Relaxed structures from a DFT study of the intrinsic stacking fault on (111) in a random zinc-blende Zn0.667Be0.333Se alloy

They can include metastable forms and reference structures, such as a clean host or a free molecule. Learned potentials proposed many of the starting structures, and made any amorphous part.

The alloy (Be24Se72Zn48), relaxed in r2SCAN:
144
Lattice="11.6612 -6.7326 0 0 13.4652 0 0 -2.2442 19.0715" pbc="T T T"
Zn 5.878 1.13 0.343
Zn 9.78 1.152 0.307
Zn 7.799 -2.285 0.38
Zn 1.896 1.097 0.444
Be 0.057 4.512 0.395
Zn 7.794 4.54 0.366
Be 11.632 4.471 0.361
Zn 3.935 4.57 0.382
Be 1.945 7.892 0.389
Zn 3.786 11.142 0.381
Zn 9.684 -5.61 0.494
Be 5.807 7.864 0.46
Se 0.034 4.458 2.625
Se 1.946 7.914 2.637
Se 9.698 1.139 2.735
Se 11.595 4.662 2.688
Se 7.737 -2.47 2.824
Se 3.695 -2.186 2.806
Se 5.894 1.081 2.773
Se 4.107 4.556 2.821
Se 7.814 4.621 2.821
Se 5.926 7.768 2.755
Se 9.569 -5.682 2.938
Se 1.947 1.025 2.871
Zn 9.699 -1.174 3.503
Be 1.857 -1.11 3.534
Zn 11.652 2.359 3.518
Zn 2.002 5.626 3.477
Be 7.705 -4.598 3.613
Zn 11.61 -4.516 3.582
Zn 5.786 -1.213 3.588
Zn 3.942 2.244 3.609
Zn 7.787 2.325 3.633
Be 5.944 5.623 3.584
Be 9.685 5.631 3.583
Zn 3.944 8.973 3.556
Se 1.929 -1.077 5.788
Se 7.606 -4.62 5.906
Se 9.689 -1.118 5.925
Se 5.975 5.504 5.878
Se 1.958 5.647 5.91
Se 9.606 5.561 5.879
Se 11.629 -4.447 6
Se 5.828 -1.3 6.019
Se 4.081 2.303 6.039
Se 11.537 2.384 5.961
Se 4.006 9.033 5.998
Se 7.79 2.36 6.069
Be 7.749 6.673 6.637
Zn 11.606 -6.761 6.726
Zn 9.564 -3.401 6.749
Zn 11.639 0.073 6.727
Be 9.674 3.435 6.706
Zn 4.006 6.702 6.671
Zn 1.959 10.15 6.734
Be 5.845 -3.413 6.786
Zn 3.904 -0.02 6.808
Zn 7.731 0.019 6.772
Zn 2.006 3.369 6.787
Be 5.918 3.375 6.771
Se 9.762 3.387 8.95
Se 7.77 6.713 8.901
Se 5.828 -3.237 9.101
Se 5.859 3.194 9.058
Se 3.941 6.68 9.087
Se 9.498 -3.257 9.184
Se 7.626 -0.046 9.202
Se 11.656 0.033 9.15
Se 0.115 0.082 9.174
Se 1.937 3.212 9.215
Se 2.118 10.207 9.169
Se 3.892 -0.001 9.268
Zn 9.676 -5.592 9.893
Zn 11.61 -2.273 9.923
Be 3.951 -2.192 9.912
Be 7.666 -2.165 9.93
Be 1.988 1.082 9.938
Be 5.819 1.071 9.914
Zn 9.633 1.147 9.939
Zn 7.79 4.47 9.887
Zn 2.017 7.881 9.919
Zn 5.871 7.897 9.923
Zn 0.037 11.228 9.935
Zn 3.932 4.415 9.953
Se 3.894 -2.283 12.176
Se 7.741 -2.051 12.204
Se 1.929 1.09 12.187
Se 5.961 1.105 12.195
Se 9.536 -5.665 12.34
Se 11.62 -2.231 12.349
Se 2.079 7.736 12.346
Se 9.585 1.211 12.394
Se 11.527 4.33 12.37
Se 3.945 4.612 12.388
Se 7.906 4.554 12.357
Se 5.853 7.707 12.392
Zn 3.952 0.001 13.045
Zn 11.597 -6.787 13.065
Zn 5.882 -3.388 13.081
Zn 9.607 -3.341 13.106
Be 7.765 0.052 13.102
Be 9.657 3.337 13.136
Zn 1.97 3.366 13.088
Zn 5.906 3.368 13.115
Be 3.913 6.733 13.149
Be 7.751 6.686 13.106
Zn 1.953 10.028 13.119
Zn 11.628 0.061 13.163
Se 9.678 3.217 15.405
Se 7.761 6.701 15.361
Se 3.739 6.815 15.43
Se 5.993 -3.3 15.522
Se 9.598 -3.253 15.544
Se 0.027 -0.039 15.498
Se 7.802 0.01 15.46
Se 4.042 0.058 15.493
Se 5.805 3.208 15.546
Se 1.924 3.38 15.513
Se 11.626 0.149 15.605
Se 1.982 9.958 15.562
Be 5.915 1.077 16.244
Zn 9.704 -5.585 16.287
Zn 3.944 -2.244 16.271
Be 7.784 -2.164 16.253
Zn 11.636 -2.181 16.35
Zn 2.003 1.109 16.339
Be 9.698 1.133 16.254
Zn 7.757 4.446 16.273
Zn 11.629 4.391 16.29
Zn 3.896 4.538 16.336
Be 1.88 7.846 16.324
Zn 5.8 7.838 16.282
Se 7.818 -2.255 18.503
Se 5.856 1.139 18.497
Se 9.8 1.215 18.543
Se 1.78 7.77 18.621
Se 9.886 -5.558 18.724
Se 3.877 -2.266 18.682
Se 11.608 4.343 18.727
Se 7.633 4.613 18.701
Se 5.807 7.718 18.733
Se 1.883 1.178 18.769
Se 0.162 4.425 18.781
Se 3.888 4.681 18.785

The alloy (Be24Se72Zn48), relaxed in r2SCAN:
144
Lattice="11.6612 -6.7326 0 0 13.4652 0 1.9435 1.1221 19.0697" pbc="T T T"
Zn 5.867 1.13 0.345
Zn 9.775 1.157 0.306
Zn 7.795 -2.289 0.381
Zn 1.898 1.103 0.437
Be 0.053 4.519 0.398
Zn 7.802 4.547 0.372
Be 11.64 4.47 0.36
Zn 3.93 4.58 0.39
Be 1.947 7.9 0.39
Zn 3.787 11.137 0.383
Be 5.811 7.865 0.457
Zn 9.688 7.854 0.488
Se 11.69 -2.269 2.629
Se 1.948 7.912 2.639
Se 9.695 1.138 2.735
Se 11.597 4.658 2.684
Se 7.732 -2.474 2.825
Se 5.889 1.083 2.774
Se 4.105 4.558 2.829
Se 7.812 4.616 2.827
Se 5.926 7.766 2.754
Se 3.7 11.272 2.807
Se 1.947 1.022 2.863
Se 9.57 7.779 2.93
Zn 9.689 -1.173 3.508
Zn 11.654 2.354 3.516
Zn 2.001 5.625 3.488
Be 1.86 12.35 3.524
Zn 11.61 -4.515 3.567
Zn 5.787 -1.207 3.589
Zn 3.935 2.244 3.611
Zn 7.786 2.317 3.641
Be 5.944 5.625 3.593
Be 9.684 5.627 3.577
Be 7.706 8.862 3.609
Zn 3.944 8.967 3.562
Se 1.931 12.383 5.775
Se 9.679 -1.117 5.932
Se 5.978 5.506 5.894
Se 1.967 5.638 5.924
Se 9.606 5.557 5.869
Se 7.607 8.841 5.899
Se 11.627 -4.445 5.983
Se 5.831 -1.287 6.02
Se 4.074 2.3 6.041
Se 11.547 2.374 5.958
Se 4.004 9.029 6.004
Se 7.797 2.344 6.08
Be 7.76 6.673 6.65
Zn 9.562 -3.405 6.735
Zn 11.642 0.057 6.724
Be 9.687 3.432 6.691
Zn 4.008 6.702 6.705
Zn 11.607 6.704 6.691
Zn 1.959 10.153 6.74
Zn 3.894 -0.023 6.809
Zn 7.731 0.007 6.835
Zn 1.996 3.355 6.801
Be 5.922 3.366 6.761
Be 5.848 10.061 6.761
Se 9.791 3.391 8.927
Se 7.797 6.717 8.927
Se 5.863 3.176 9.032
Se 11.657 -0.001 9.146
Se 3.937 6.676 9.129
Se 11.774 6.806 9.13
Se 5.83 10.239 9.054
Se 9.494 -3.279 9.168
Se 1.908 3.179 9.234
Se 2.114 10.218 9.177
Se 7.626 -0.079 9.28
Se 3.867 -0.017 9.273
Zn 7.803 4.442 9.844
Be 5.78 1.06 9.913
Zn 9.656 1.161 9.912
Zn 3.925 4.372 9.913
Zn 1.989 7.895 9.914
Zn 5.886 7.933 9.875
Zn 9.723 7.876 9.929
Be 3.972 11.256 9.906
Zn 11.585 -2.297 9.953
Be 7.669 -2.246 9.967
Be 1.948 1.041 9.964
Zn 11.697 4.523 9.956
Se 1.808 0.971 12.24
Se 5.807 1.116 12.177
Se 4.029 11.112 12.173
Se 7.762 -2.377 12.274
Se 9.7 1.343 12.348
Se 3.887 4.466 12.335
Se 7.928 4.464 12.3
Se 1.919 7.878 12.34
Se 5.9 7.994 12.331
Se 11.484 -2.285 12.389
Se 11.535 4.566 12.401
Se 9.838 7.919 12.388
Be 9.669 -3.396 13.082
Zn 3.87 -0.084 13.056
Zn 7.791 -0.026 13.062
Zn 11.584 0.037 13.15
Zn 1.873 3.281 13.081
Zn 5.91 3.367 13.114
Be 11.618 6.709 13.101
Zn 3.934 6.777 13.102
Zn 7.836 6.75 13.14
Be 5.847 10.121 13.071
Zn 1.948 10.179 13.125
Be 9.732 3.434 13.189
Se 9.679 -3.385 15.342
Se 11.63 6.593 15.381
Se 5.67 10.193 15.372
Se 3.917 -0.146 15.508
Se 7.931 0.062 15.511
Se 1.96 3.315 15.511
Se 5.994 3.42 15.549
Se 9.757 3.391 15.512
Se 3.874 6.762 15.525
Se 11.555 0.117 15.579
Se 7.74 6.587 15.566
Se 1.919 10.257 15.576
Zn 7.719 -2.259 16.271
Zn 11.633 -2.226 16.287
Zn 1.918 1.013 16.289
Zn 5.878 1.101 16.266
Be 9.727 1.2 16.263
Zn 3.938 4.482 16.338
Be 7.861 4.456 16.278
Be 11.656 4.514 16.252
Zn 9.706 7.824 16.256
Zn 5.837 7.934 16.335
Be 3.825 11.217 16.297
Zn 1.929 7.937 16.358
Se 9.753 1.111 18.51
Se 7.8 4.515 18.521
Se 11.753 4.587 18.54
Se 3.728 11.139 18.604
Se 11.827 -2.192 18.725
Se 5.815 1.092 18.676
Se 13.558 7.707 18.722
Se 9.582 7.982 18.69
Se 7.748 11.082 18.721
Se 3.822 4.554 18.771
Se 2.106 7.801 18.786
Se 5.832 8.057 18.784

The alloy (Be24Se72Zn48), relaxed in r2SCAN:
144
Lattice="11.6612 -6.7326 0 0 13.4652 0 -1.9435 1.1221 19.0685" pbc="T T T"
Zn 5.884 1.127 0.339
Zn 9.775 1.152 0.311
Zn 7.798 -2.285 0.386
Zn 1.9 1.098 0.435
Be 0.051 4.517 0.402
Zn 3.933 4.572 0.38
Zn 7.8 4.552 0.37
Be 1.942 7.894 0.393
Zn 3.791 11.134 0.385
Be -0.025 11.203 0.365
Be 5.814 7.868 0.455
Zn 9.687 7.858 0.493
Se 0.031 4.462 2.634
Se 1.942 7.912 2.641
Se 9.699 1.133 2.74
Se 5.931 7.768 2.749
Se -0.063 11.393 2.69
Se 7.737 -2.47 2.829
Se 5.899 1.08 2.769
Se 4.106 4.553 2.819
Se 7.814 4.62 2.825
Se 3.7 11.271 2.81
Se 1.946 1.022 2.862
Se 9.571 7.782 2.936
Zn 9.694 -1.175 3.524
Zn 2.007 5.624 3.482
Zn -0.012 9.091 3.526
Be 1.86 12.355 3.529
Zn 5.787 -1.209 3.59
Zn -0.05 2.217 3.576
Zn 3.94 2.237 3.599
Zn 7.792 2.321 3.636
Be 5.94 5.627 3.583
Be 9.685 5.629 3.582
Be 7.707 8.868 3.613
Zn 3.946 8.962 3.552
Se 1.929 -1.072 5.781
Se 5.966 5.51 5.878
Se 1.968 5.644 5.918
Se 9.605 5.562 5.876
Se 7.605 8.848 5.905
Se 5.825 -1.295 6.021
Se 9.679 -1.113 5.951
Se -0.037 2.292 5.994
Se 4.076 2.291 6.027
Se 4.007 9.017 5.992
Se -0.127 9.119 5.971
Se 7.796 2.352 6.072
Be 7.747 6.673 6.629
Be 5.917 3.372 6.734
Be 9.671 3.444 6.72
Zn 4.003 6.699 6.725
Zn -0.012 6.801 6.724
Zn 1.969 10.152 6.706
Zn -0.056 13.443 6.713
Zn 9.56 -3.402 6.762
Zn 3.9 -0.027 6.826
Zn 7.717 0.016 6.819
Zn 2.007 3.361 6.781
Be 5.835 10.055 6.769
Se 7.77 6.711 8.889
Se 5.855 3.192 8.995
Se 9.756 3.408 8.972
Se 5.804 -3.238 9.071
Se 0.021 6.752 9.145
Se 2.142 10.212 9.135
Se 9.491 -3.273 9.202
Se 0.119 0.088 9.157
Se 1.939 3.198 9.209
Se 3.933 6.678 9.155
Se 7.598 -0.059 9.259
Se 3.884 -0.015 9.296
Be 7.626 -2.219 9.935
Be 5.78 1.119 9.919
Zn 9.648 1.137 9.883
Zn -0.045 4.445 9.921
Zn 3.948 4.373 9.939
Zn 7.743 4.471 9.88
Zn 9.678 7.848 9.902
Zn 5.892 7.917 9.906
Zn 0.076 11.238 9.9
Be 3.948 -2.214 9.954
Be 1.981 1.075 9.951
Zn 2.003 7.923 9.954
Se 7.588 -2.288 12.211
Se 1.929 1.079 12.207
Se 5.811 1.33 12.192
Se 9.681 1.155 12.315
Se -0.017 4.466 12.346
Se 7.65 4.57 12.349
Se 9.576 7.696 12.349
Se 0.121 11.096 12.327
Se 3.912 11.077 12.262
Se 4.044 4.445 12.371
Se 5.977 7.92 12.369
Se 2.004 7.99 12.393
Zn 3.947 -0.035 13.039
Be 5.812 10.074 13.043
Zn 9.607 -3.422 13.064
Zn 7.674 0.017 13.063
Zn 2.005 3.341 13.122
Be 5.862 3.406 13.149
Be 7.723 6.695 13.123
Zn 0.019 6.776 13.116
Zn 3.971 6.756 13.141
Be 1.977 10.113 13.116
Zn -0.012 13.382 13.12
Zn 9.676 3.431 13.164
Se 5.817 10.083 15.311
Se 7.734 6.574 15.395
Se 1.805 10.196 15.406
Se 9.72 -3.409 15.499
Se 4.056 0.066 15.489
Se 7.663 0.106 15.511
Se 5.881 3.37 15.486
Se -0.018 6.765 15.535
Se 2.098 3.419 15.557
Se 9.685 3.517 15.604
Se 3.86 6.588 15.569
Se 0.033 13.325 15.561
Be 5.852 1.191 16.24
Zn 7.746 -2.214 16.284
Zn 2.009 1.102 16.276
Be 3.981 4.449 16.263
Zn 0.039 4.481 16.336
Be 7.763 4.498 16.266
Zn 5.822 7.832 16.253
Zn 9.677 7.753 16.289
Zn 1.956 7.929 16.342
Be -0.059 11.215 16.317
Zn 3.866 11.212 16.265
Zn 9.683 1.188 16.352
Se 5.878 1.105 18.492
Se 3.92 4.511 18.509
Se 7.862 4.583 18.551
Se -0.16 11.136 18.617
Se 7.939 -2.188 18.721
Se 1.939 1.091 18.685
Se 9.667 7.708 18.725
Se 5.697 7.988 18.686
Se 3.869 11.085 18.717
Se -0.068 4.549 18.77
Se -1.786 7.794 18.783
Se 1.945 8.054 18.789

The alloy (Be24Se72Zn48), relaxed in r2SCAN:
144
Lattice="11.6612 -6.7326 0 0 13.4652 0 1.9435 1.1221 19.0682" pbc="T T T"
Zn 9.778 1.139 0.307
Zn 7.792 -2.301 0.406
Zn 1.919 1.1 0.435
Zn 5.875 1.124 0.351
Be 0.059 4.519 0.403
Zn 7.787 4.531 0.386
Be 11.636 4.469 0.386
Zn 3.94 4.572 0.374
Be 1.944 7.894 0.383
Zn 3.771 11.14 0.369
Be 5.794 7.85 0.462
Zn 9.666 7.837 0.473
Se 11.697 -2.267 2.631
Se 1.95 7.911 2.629
Se 9.702 1.124 2.737
Se 11.599 4.658 2.704
Se 7.736 -2.478 2.846
Se 5.894 1.079 2.775
Se 4.109 4.554 2.817
Se 7.811 4.611 2.836
Se 5.921 7.758 2.757
Se 3.693 11.278 2.798
Se 1.954 1.023 2.861
Se 9.563 7.772 2.923
Zn 9.699 -1.181 3.529
Zn 11.655 2.348 3.517
Zn 2.009 5.626 3.48
Be 1.863 12.357 3.536
Zn 11.607 -4.521 3.551
Zn 5.782 -1.213 3.589
Zn 3.942 2.243 3.61
Zn 7.794 2.31 3.639
Be 5.94 5.619 3.595
Be 9.682 5.627 3.587
Be 7.703 8.855 3.615
Zn 3.942 8.971 3.551
Se 1.937 12.395 5.79
Se 5.969 5.5 5.893
Se 1.966 5.645 5.915
Se 9.603 5.559 5.881
Se 7.605 8.835 5.907
Se 11.629 -4.446 5.968
Se 5.829 -1.295 6.02
Se 9.691 -1.123 5.954
Se 4.083 2.295 6.039
Se 11.54 2.376 5.959
Se 4.001 9.031 5.991
Se 7.798 2.339 6.076
Zn 9.569 -3.419 6.745
Zn 11.652 0.068 6.74
Be 9.678 3.431 6.7
Zn 4.004 6.708 6.7
Be 7.746 6.666 6.651
Zn 11.606 6.713 6.705
Zn 1.957 10.155 6.722
Zn 3.911 -0.021 6.833
Zn 7.729 0.002 6.822
Zn 2.002 3.359 6.771
Be 5.926 3.361 6.763
Be 5.841 10.054 6.765
Se 9.774 3.387 8.938
Se 7.764 6.705 8.924
Se 5.876 3.175 9.037
Se 3.926 6.694 9.122
Se 11.78 6.84 9.147
Se 5.819 10.231 9.06
Se 9.516 -3.3 9.18
Se 11.683 0.028 9.166
Se 1.936 3.199 9.197
Se 2.107 10.231 9.155
Se 7.632 -0.091 9.264
Se 3.908 -0.005 9.305
Be 7.675 -2.255 9.933
Zn 11.614 -2.287 9.912
Be 1.993 1.076 9.935
Zn 9.649 1.14 9.904
Zn 3.941 4.391 9.888
Zn 7.793 4.449 9.877
Zn 11.693 4.54 9.907
Zn 9.682 7.839 9.933
Zn 5.866 7.929 9.902
Be 3.95 11.259 9.907
Be 5.835 1.076 9.951
Zn 2.009 7.931 9.955
Se 7.754 -2.407 12.197
Se 1.938 1.095 12.175
Se 5.989 1.183 12.232
Se 3.893 11.109 12.167
Se 11.637 -2.231 12.332
Se 9.62 1.212 12.341
Se 7.891 4.427 12.343
Se 3.959 4.52 12.301
Se 11.498 4.583 12.334
Se 9.527 7.726 12.384
Se 2.057 8.006 12.39
Se 5.825 7.983 12.365
Zn 3.926 2.219 13.044
Be 7.728 8.958 13.045
Zn 11.584 -4.558 13.068
Zn 5.828 -1.153 13.056
Zn 9.625 -1.107 13.099
Be 7.818 2.289 13.099
Be 9.664 5.572 13.145
Zn 1.976 5.669 13.077
Zn 5.93 5.658 13.14
Be 3.935 9.049 13.084
Zn 1.941 12.287 13.067
Zn 11.634 2.311 13.19
Se 7.79 9.02 15.289
Se 7.879 2.311 15.405
Se 9.749 5.473 15.446
Se 3.897 9.12 15.378
Se 11.653 -4.498 15.503
Se 5.641 -1.192 15.512
Se 9.662 -0.943 15.545
Se 3.863 2.227 15.474
Se 1.981 5.663 15.495
Se 1.899 12.159 15.523
Se 11.551 2.319 15.635
Se 6.014 5.573 15.577
Zn 5.884 1.132 16.223
Be 7.87 4.454 16.225
Zn 9.661 7.795 16.243
Zn 7.71 -2.233 16.305
Zn 11.646 -2.189 16.312
Zn 1.929 1.01 16.314
Be 9.689 1.196 16.259
Zn 3.944 4.502 16.331
Be 11.643 4.475 16.29
Zn 1.969 7.939 16.32
Zn 5.855 7.934 16.29
Be 3.79 11.182 16.287
Se 9.75 1.089 18.516
Se 7.805 4.498 18.49
Se 5.832 1.095 18.646
Se 11.751 4.583 18.577
Se 3.702 11.131 18.602
Se 11.832 -2.193 18.747
Se 13.566 7.706 18.747
Se 9.546 7.959 18.682
Se 3.825 4.551 18.769
Se 2.117 7.796 18.76
Se 5.823 8.049 18.752
Se 7.741 11.073 18.751

The alloy (Be24Se72Zn48), relaxed in r2SCAN:
144
Lattice="11.6612 -6.7326 0 0 13.4652 0 -1.9435 1.1221 19.0686" pbc="T T T"
Zn 5.897 1.109 0.348
Zn 9.789 1.135 0.327
Zn 7.809 -2.302 0.397
Zn 1.894 1.098 0.421
Be 0.051 4.515 0.393
Zn 7.815 4.534 0.369
Zn 3.926 4.575 0.404
Be 1.937 7.898 0.372
Zn 3.777 11.138 0.381
Be -0.028 11.207 0.375
Zn 9.679 7.84 0.478
Be 5.81 7.86 0.472
Se 0.03 4.464 2.624
Se 1.943 7.911 2.623
Se 9.703 1.127 2.75
Se -0.065 11.398 2.695
Se 7.74 -2.477 2.839
Se 5.9 1.072 2.774
Se 4.102 4.554 2.838
Se 7.818 4.615 2.827
Se 5.927 7.762 2.762
Se 3.695 11.273 2.808
Se 1.947 1.021 2.851
Se 9.567 7.776 2.923
Zn 9.699 -1.181 3.531
Zn 1.998 5.629 3.483
Zn -0.004 9.091 3.517
Be 1.86 12.357 3.534
Zn 5.786 -1.217 3.593
Zn -0.052 2.215 3.554
Zn 3.94 2.232 3.6
Zn 7.792 2.316 3.637
Be 5.945 5.62 3.591
Be 9.685 5.629 3.587
Be 7.708 8.859 3.617
Zn 3.939 8.965 3.552
Se 1.935 -1.071 5.79
Se 5.975 5.501 5.888
Se 1.962 5.648 5.918
Se 9.608 5.561 5.881
Se 7.609 8.838 5.91
Se 5.831 -1.297 6.023
Se 9.69 -1.124 5.955
Se -0.031 2.288 5.969
Se 4.085 2.289 6.03
Se 4.001 9.028 5.993
Se -0.118 9.114 5.96
Se 7.798 2.34 6.073
Be 7.751 6.667 6.648
Be 9.677 3.432 6.699
Zn 4.006 6.704 6.695
Zn -0.015 6.806 6.741
Zn 1.961 10.156 6.732
Zn -0.052 13.45 6.711
Zn 9.572 -3.417 6.753
Zn 3.909 -0.024 6.831
Zn 7.73 0.003 6.823
Zn 2.007 3.357 6.763
Be 5.926 3.362 6.753
Be 5.84 10.052 6.769
Se 9.767 3.387 8.937
Se 7.768 6.703 8.919
Se 5.869 3.179 9.023
Se 5.812 -3.238 9.066
Se 3.927 6.689 9.117
Se 9.519 -3.298 9.188
Se 0.122 0.116 9.155
Se 1.938 3.195 9.188
Se 0.002 6.765 9.166
Se 2.107 10.225 9.167
Se 7.626 -0.092 9.265
Se 3.902 -0.007 9.303
Be 7.668 -2.262 9.931
Be 3.946 -2.203 9.927
Be 5.825 1.083 9.93
Zn 9.632 1.149 9.923
Zn -0.033 4.449 9.907
Zn 3.935 4.389 9.886
Zn 7.783 4.448 9.872
Zn 9.68 7.841 9.939
Zn 2.002 7.912 9.944
Zn 5.872 7.92 9.897
Zn 0.027 11.276 9.893
Be 2.001 1.081 9.951
Se 7.743 -2.419 12.193
Se 1.958 1.106 12.199
Se 5.97 1.201 12.198
Se 3.892 11.117 12.196
Se 7.866 4.425 12.34
Se 0.009 4.504 12.325
Se 3.945 4.51 12.299
Se -0.18 11.324 12.313
Se 9.591 1.225 12.365
Se 9.523 7.725 12.391
Se 2.051 7.971 12.376
Se 5.835 7.962 12.358
Zn 5.845 -1.115 13.043
Zn 9.636 -1.122 13.031
Be 3.933 9.018 13.038
Zn -0.078 2.178 13.058
Zn 3.945 2.232 13.104
Be 7.758 2.294 13.108
Be 9.638 5.56 13.134
Be 7.724 8.948 13.068
Zn -0.021 9.05 13.142
Zn 1.912 12.292 13.078
Zn 5.905 5.638 13.157
Zn 1.994 5.656 13.158
Se 7.767 -4.463 15.333
Se 3.915 9.02 15.29
Se 7.653 2.321 15.433
Se 9.662 5.432 15.422
Se 9.746 -1.071 15.457
Se 5.793 -0.937 15.496
Se -0.014 2.225 15.489
Se 1.764 12.26 15.534
Se 4.004 2.302 15.555
Se 5.881 5.486 15.603
Se 2.134 5.564 15.595
Se 0.001 9.103 15.572
Be 5.847 1.195 16.238
Zn 9.669 7.751 16.245
Zn 5.819 7.852 16.243
Zn 7.763 -2.198 16.276
Zn 1.985 1.109 16.266
Zn 9.662 1.196 16.311
Zn 0.045 4.508 16.326
Be 3.984 4.458 16.3
Be 7.783 4.453 16.259
Zn 2.004 7.913 16.334
Be -0.111 11.205 16.307
Zn 3.851 11.235 16.298
Se 5.897 1.086 18.5
Se 3.912 4.505 18.546
Se 7.885 4.557 18.555
Se -0.189 11.152 18.614
Se 7.948 -2.205 18.716
Se 1.942 1.095 18.682
Se 9.662 7.703 18.695
Se 5.677 7.974 18.683
Se 3.864 11.081 18.747
Se -0.067 4.555 18.765
Se -1.784 7.787 18.752
Se 1.952 8.051 18.786

The alloy (Be24Se72Zn48), relaxed in r2SCAN:
144
Lattice="11.6612 -6.7326 0 0 13.4652 0 0 -2.2442 19.0716" pbc="T T T"
Zn 5.883 1.116 0.322
Zn 9.769 1.129 0.312
Zn 7.801 -2.315 0.404
Zn 1.911 1.097 0.423
Be 0.05 4.51 0.391
Zn 7.797 4.53 0.398
Be 11.633 4.48 0.375
Zn 3.94 4.558 0.401
Be 1.94 7.895 0.391
Zn 3.785 11.147 0.389
Zn 9.678 -5.615 0.479
Be 5.809 7.858 0.453
Se 0.03 4.455 2.622
Se 1.943 7.913 2.636
Se 9.698 1.125 2.741
Se 11.596 4.666 2.697
Se 7.741 -2.481 2.842
Se 3.696 -2.19 2.812
Se 5.896 1.075 2.755
Se 4.107 4.548 2.836
Se 7.812 4.611 2.844
Se 5.927 7.763 2.754
Se 9.566 -5.69 2.926
Se 1.955 1.019 2.852
Zn 9.701 -1.182 3.522
Be 1.861 -1.107 3.537
Zn 11.65 2.358 3.516
Zn 2.001 5.624 3.475
Be 7.706 -4.609 3.619
Zn 11.612 -4.526 3.554
Zn 5.788 -1.211 3.586
Zn 3.945 2.23 3.608
Zn 7.787 2.307 3.639
Be 5.942 5.622 3.596
Be 9.684 5.63 3.59
Zn 3.943 8.966 3.554
Se 1.933 -1.065 5.792
Se 7.606 -4.628 5.912
Se 9.691 -1.121 5.945
Se 5.973 5.503 5.893
Se 9.605 5.562 5.887
Se 1.967 5.65 5.91
Se 11.63 -4.448 5.968
Se 5.83 -1.294 6.017
Se 4.083 2.29 6.037
Se 11.542 2.386 5.959
Se 4.002 9.031 5.996
Se 7.795 2.341 6.076
Zn 11.605 -6.751 6.721
Zn 9.572 -3.415 6.741
Zn 11.649 0.073 6.727
Be 9.677 3.433 6.702
Zn 4.008 6.706 6.701
Be 7.747 6.668 6.658
Zn 1.961 10.162 6.73
Be 5.841 -3.409 6.767
Zn 3.91 -0.026 6.835
Zn 7.73 0.003 6.815
Zn 2.002 3.363 6.758
Be 5.923 3.363 6.76
Se 9.771 3.384 8.941
Se 7.762 6.702 8.934
Se 5.864 3.179 9.033
Se 5.819 -3.23 9.064
Se 3.94 6.686 9.124
Se 9.52 -3.293 9.174
Se 0.114 0.107 9.165
Se 1.922 3.203 9.181
Se 0.014 6.764 9.15
Se 2.113 10.236 9.166
Se 7.626 -0.092 9.254
Se 3.904 -0.011 9.308
Zn 9.673 -5.611 9.937
Be 7.679 -2.256 9.925
Zn 11.614 -2.273 9.917
Be 3.958 -2.209 9.939
Be 1.996 1.087 9.931
Be 5.826 1.079 9.931
Zn 9.64 1.135 9.899
Zn 3.919 4.382 9.894
Zn 7.787 4.438 9.881
Zn 2.013 7.921 9.914
Zn 5.872 7.939 9.913
Zn 0.029 11.265 9.918
Se 3.912 -2.361 12.219
Se 7.766 -2.405 12.188
Se 1.955 1.127 12.166
Se 5.978 1.189 12.201
Se 11.637 -2.207 12.338
Se 9.602 1.194 12.338
Se 7.877 4.407 12.348
Se 3.914 4.503 12.309
Se 11.49 4.571 12.345
Se 2.052 7.985 12.341
Se 9.511 -5.707 12.389
Se 5.826 8.005 12.379
Zn 11.588 -4.542 13.037
Zn 1.936 -1.147 13.019
Be 7.718 -4.469 13.101
Zn 5.874 -1.125 13.054
Zn 9.62 -1.113 13.133
Zn 3.949 2.214 13.1
Be 7.793 2.245 13.103
Zn 11.636 2.27 13.149
Be 9.641 5.6 13.107
Zn 1.964 5.687 13.134
Zn 5.899 5.657 13.057
Be 3.895 9 13.105
Se 7.745 -4.295 15.387
Se 7.808 2.111 15.424
Se 9.701 5.612 15.363
Se 3.721 8.914 15.4
Se 1.935 -1.134 15.457
Se 5.952 -1.054 15.515
Se 4.069 2.181 15.546
Se 0.05 2.283 15.46
Se 5.853 5.639 15.471
Se 9.597 -1.05 15.595
Se 11.615 2.063 15.578
Se 1.948 5.74 15.569
Zn 9.696 -5.561 16.249
Zn 3.935 -2.261 16.22
Be 7.77 -2.19 16.243
Be 5.934 1.1 16.241
Zn 11.638 -2.189 16.342
Zn 2.003 1.128 16.333
Be 9.688 1.103 16.291
Zn 7.774 4.42 16.262
Zn 11.629 4.411 16.276
Be 1.869 7.841 16.32
Zn 5.797 7.923 16.277
Zn 3.913 4.511 16.363
Se 7.817 -2.303 18.502
Se 5.866 1.144 18.503
Se 3.883 -2.277 18.644
Se 9.804 1.204 18.579
Se 1.771 7.783 18.626
Se 9.884 -5.565 18.699
Se 11.613 4.351 18.719
Se 7.631 4.59 18.697
Se 5.801 7.725 18.735
Se 1.883 1.186 18.768
Se 0.162 4.42 18.778
Se 3.884 4.67 18.808
